Relaxed crystal structures

CdAu2O4 (I41/a), relaxed in r2SCAN+rVV10:
{"group": "I4_1/a", "origin": 2, "cell": {"a": 5.909, "c": 10.034}, "sites": [["Cd", "4b", 0, 0.25, 0.625], ["Au", "8c", 0, 0, 0], ["O", "16f", 0.3001, 0.0886, 0.0768]]}

Cd(OH)Cl (R-3m), relaxed in r2SCAN+rVV10:
{"group": "R-3m", "cell": {"a": 3.644, "c": 64.12}, "sites": [["Cd", "6c", 0, 0, 0.0343], ["O", "6c", 0, 0, 0.3517], ["H", "6c", 0, 0, 0.3366], ["Cl", "6c", 0, 0, 0.7252], ["H", "6c", 0, 0, 0.4218], ["O", "6c", 0, 0, 0.4368], ["Cd", "6c", 0, 0, 0.7858], ["Cl", "6c", 0, 0, 0.1433]]}

Cd(OH)F (P-3m1), relaxed in r2SCAN+rVV10:
{"group": "P-3m1", "cell": {"a": 3.506, "c": 8.457}, "sites": [["Cd", "2c", 0, 0, 0.2674], ["O", "2d", "1/3", "2/3", 0.1391], ["H", "2d", "1/3", "2/3", 0.025], ["F", "2d", "2/3", "1/3", 0.3841]]}

HgCd2O2(OH)Cl (C2/m), relaxed in r2SCAN+rVV10:
{"group": "C2/m", "cell": {"a": 6.126, "b": 3.537, "c": 22.76, "beta": 93.82}, "sites": [["H", "4i", 0.6687, 0, 0.009], ["O", "4i", 0.6789, 0, 0.0515], ["Cd", "4i", 0.0241, 0, 0.0992], ["O", "4i", 0.3705, 0, 0.1487], ["Hg", "4i", 0.4958, 0, 0.2312], ["O", "4i", 0.6193, 0, 0.3139], ["Cd", "4i", 0.9663, 0, 0.3636], ["Cl", "4i", 0.3166, 0, 0.4333]]}

Hg2Cd3O4(OH)Cl (C2/m), relaxed in r2SCAN+rVV10:
{"group": "C2/m", "cell": {"a": 6.049, "b": 3.5, "c": 34.59, "beta": 92.37}, "sites": [["H", "4i", 0.6679, 0, 0.006], ["O", "4i", 0.674, 0, 0.034], ["Cd", "4i", 0.0154, 0, 0.0659], ["O", "4i", 0.3593, 0, 0.0993], ["Hg", "4i", 0.5088, 0, 0.1517], ["O", "4i", 0.6594, 0, 0.2039], ["Cd", "4i", 1.0033, 0, 0.2372], ["O", "4i", 0.347, 0, 0.2705], ["Hg", "4i", 0.492, 0, 0.3232], ["O", "4i", 0.6335, 0, 0.3761], ["Cd", "4i", 0.9779, 0, 0.4096], ["Cl", "4i", 0.3224, 0, 0.456]]}

CaHg2Cd2O4(OH)Cl (C2/m), relaxed in r2SCAN+rVV10:
{"group": "C2/m", "cell": {"a": 6.126, "b": 3.546, "c": 34.812, "beta": 94.08}, "sites": [["H", "4i", 0.6688, 0, 0.0059], ["O", "4i", 0.6796, 0, 0.0337], ["Cd", "4i", 0.0258, 0, 0.0648], ["O", "4i", 0.374, 0, 0.0972], ["Hg", "4i", 0.5171, 0, 0.1502], ["O", "4i", 0.661, 0, 0.2031], ["Cd", "4i", 1.009, 0, 0.2354], ["O", "4i", 0.3566, 0, 0.2676], ["Hg", "4i", 0.4875, 0, 0.3213], ["O", "4i", 0.6194, 0, 0.3748], ["Ca", "4i", 0.9633, 0, 0.4082], ["Cl", "4i", 0.3156, 0, 0.4561]]}

CaHg3Cd3O6(OH)Cl (C2/m), relaxed in r2SCAN+rVV10:
{"group": "C2/m", "cell": {"a": 6.069, "b": 3.517, "c": 46.586, "beta": 92.9}, "sites": [["H", "4i", 0.6683, 0, 0.0044], ["O", "4i", 0.6758, 0, 0.0252], ["Cd", "4i", 0.0187, 0, 0.0488], ["O", "4i", 0.3643, 0, 0.0734], ["Hg", "4i", 0.5132, 0, 0.1124], ["O", "4i", 0.6632, 0, 0.1514], ["Cd", "4i", 0.0086, 0, 0.1759], ["O", "4i", 0.3544, 0, 0.2005], ["Hg", "4i", 0.509, 0, 0.2393], ["O", "4i", 0.6635, 0, 0.278], ["Cd", "4i", 0.0092, 0, 0.3026], ["O", "4i", 0.3541, 0, 0.3271], ["Hg", "4i", 0.4934, 0, 0.3666], ["O", "4i", 0.6334, 0, 0.4059], ["Ca", "4i", 0.9734, 0, 0.4311], ["Cl", "4i", 0.3205, 0, 0.4672]]}

CaHg3Cd3O6(OH)Cl (Cm), relaxed in r2SCAN+rVV10:
{"group": "Cm", "cell": {"a": 6.044, "b": 3.509, "c": 23.912, "beta": 101.71}, "sites": [["H", "2a", 0.6764, 0, 0.0114], ["O", "2a", 0.7068, 0, 0.0524], ["Ca", "2a", 0.0774, 0, 0.099], ["O", "2a", 0.4503, 0, 0.1526], ["Hg", "2a", 0.649, 0, 0.2286], ["O", "2a", 0.8396, 0, 0.3076], ["Cd", "2a", 0.2121, 0, 0.3542], ["O", "2a", 0.5923, 0, 0.4061], ["Hg", "2a", 0.8097, 0, 0.4803], ["O", "2a", 0.0158, 0, 0.5577], ["Cd", "2a", 0.3892, 0, 0.6046], ["O", "2a", 0.7687, 0, 0.6562], ["Hg", "2a", 0.979, 0, 0.7314], ["O", "2a", 0.1756, 0, 0.8099], ["Cd", "2a", 0.5494, 0, 0.857], ["Cl", "2a", 0.9401, 0, 0.9277]]}

CaHg2Cd2O4(OH)F (C2/m), relaxed in r2SCAN+rVV10:
{"group": "C2/m", "cell": {"a": 6.009, "b": 3.488, "c": 32.597, "beta": 92.08}, "sites": [["H", "4i", 0.6678, 0, 0.0064], ["O", "4i", 0.673, 0, 0.0361], ["Cd", "4i", 0.0139, 0, 0.0703], ["O", "4i", 0.3574, 0, 0.106], ["Hg", "4i", 0.5102, 0, 0.1613], ["O", "4i", 0.664, 0, 0.2164], ["Cd", "4i", 0.0076, 0, 0.2521], ["O", "4i", 0.351, 0, 0.2878], ["Hg", "4i", 0.499, 0, 0.3433], ["O", "4i", 0.6482, 0, 0.3985], ["Ca", "4i", 0.9854, 0, 0.4355], ["F", "4i", 0.3242, 0, 0.4659]]}

Hg3Cd4O6(OH)Cl (C2/m), relaxed in r2SCAN+rVV10:
{"group": "C2/m", "cell": {"a": 6.012, "b": 3.483, "c": 46.441, "beta": 91.82}, "sites": [["H", "4i", 0.6676, 0, 0.0045], ["O", "4i", 0.6722, 0, 0.0253], ["Cd", "4i", 0.0121, 0, 0.0493], ["O", "4i", 0.3548, 0, 0.0745], ["Hg", "4i", 0.5068, 0, 0.1132], ["O", "4i", 0.6601, 0, 0.1519], ["Cd", "4i", 0.0028, 0, 0.1769], ["O", "4i", 0.3457, 0, 0.2021], ["Hg", "4i", 0.5034, 0, 0.2405], ["O", "4i", 0.6609, 0, 0.2789], ["Cd", "4i", 0.0038, 0, 0.3041], ["O", "4i", 0.3462, 0, 0.3291], ["Hg", "4i", 0.4945, 0, 0.368], ["O", "4i", 0.6392, 0, 0.4072], ["Cd", "4i", 0.9824, 0, 0.4324], ["Cl", "4i", 0.3246, 0, 0.4672]]}

Hg3Cd4O6(OH)Cl (P2/m), relaxed in r2SCAN+rVV10:
{"group": "P2/m", "cell": {"a": 5.986, "b": 3.484, "c": 23.411, "beta": 89.16}, "sites": [["Hg", "1a", 0, 0, 0], ["Hg", "1e", 0.5, 0.5, 0], ["O", "2m", 0.1481, 0, 0.0758], ["O", "2n", 0.6445, 0.5, 0.0762], ["Cd", "2m", 0.4799, 0, 0.1267], ["Cd", "2n", 0.9815, 0.5, 0.1253], ["O", "2m", 0.8152, 0, 0.1743], ["O", "2n", 0.3145, 0.5, 0.1775], ["Hg", "2m", 0.9523, 0, 0.2511], ["Hg", "2n", 0.4552, 0.5, 0.2543], ["O", "2m", 0.0878, 0, 0.328], ["O", "2n", 0.5918, 0.5, 0.3317], ["Cd", "2m", 0.4187, 0, 0.3822], ["Cd", "2n", 0.9265, 0.5, 0.3777], ["Cl", "2m", 0.757, 0, 0.4523], ["O", "2n", 0.2498, 0.5, 0.4234], ["H", "2n", 0.2408, 0.5, 0.4647]]}

Hg3Cd4O6(OH)Cl (P21/c), relaxed in r2SCAN+rVV10:
{"group": "P2_1/a", "cell": {"a": 6.003, "b": 6.95, "c": 23.885, "beta": 97.88}, "sites": [["Hg", "4e", 0.7499, 0.625, 0], ["O", "4e", 0.9405, 0.6254, 0.0753], ["O", "4e", 0.9406, 0.1246, 0.0753], ["Cd", "4e", 0.3045, 0.6253, 0.1249], ["Cd", "4e", 0.3042, 0.1246, 0.1247], ["O", "4e", 0.6689, 0.6248, 0.1745], ["O", "4e", 0.6668, 0.1255, 0.1738], ["Hg", "4e", 0.8507, 0.6272, 0.251], ["Hg", "4e", 0.8578, 0.1231, 0.2489], ["O", "4e", 0.0307, 0.6306, 0.3278], ["O", "4e", 0.0475, 0.1184, 0.324], ["Cd", "4e", 0.3995, 0.6224, 0.3757], ["Cd", "4e", 0.4085, 0.1311, 0.3751], ["Cl", "4e", 0.7748, 0.6162, 0.4477], ["O", "4e", 0.7628, 0.1245, 0.4178], ["H", "4e", 0.7793, 0.1235, 0.4587]]}
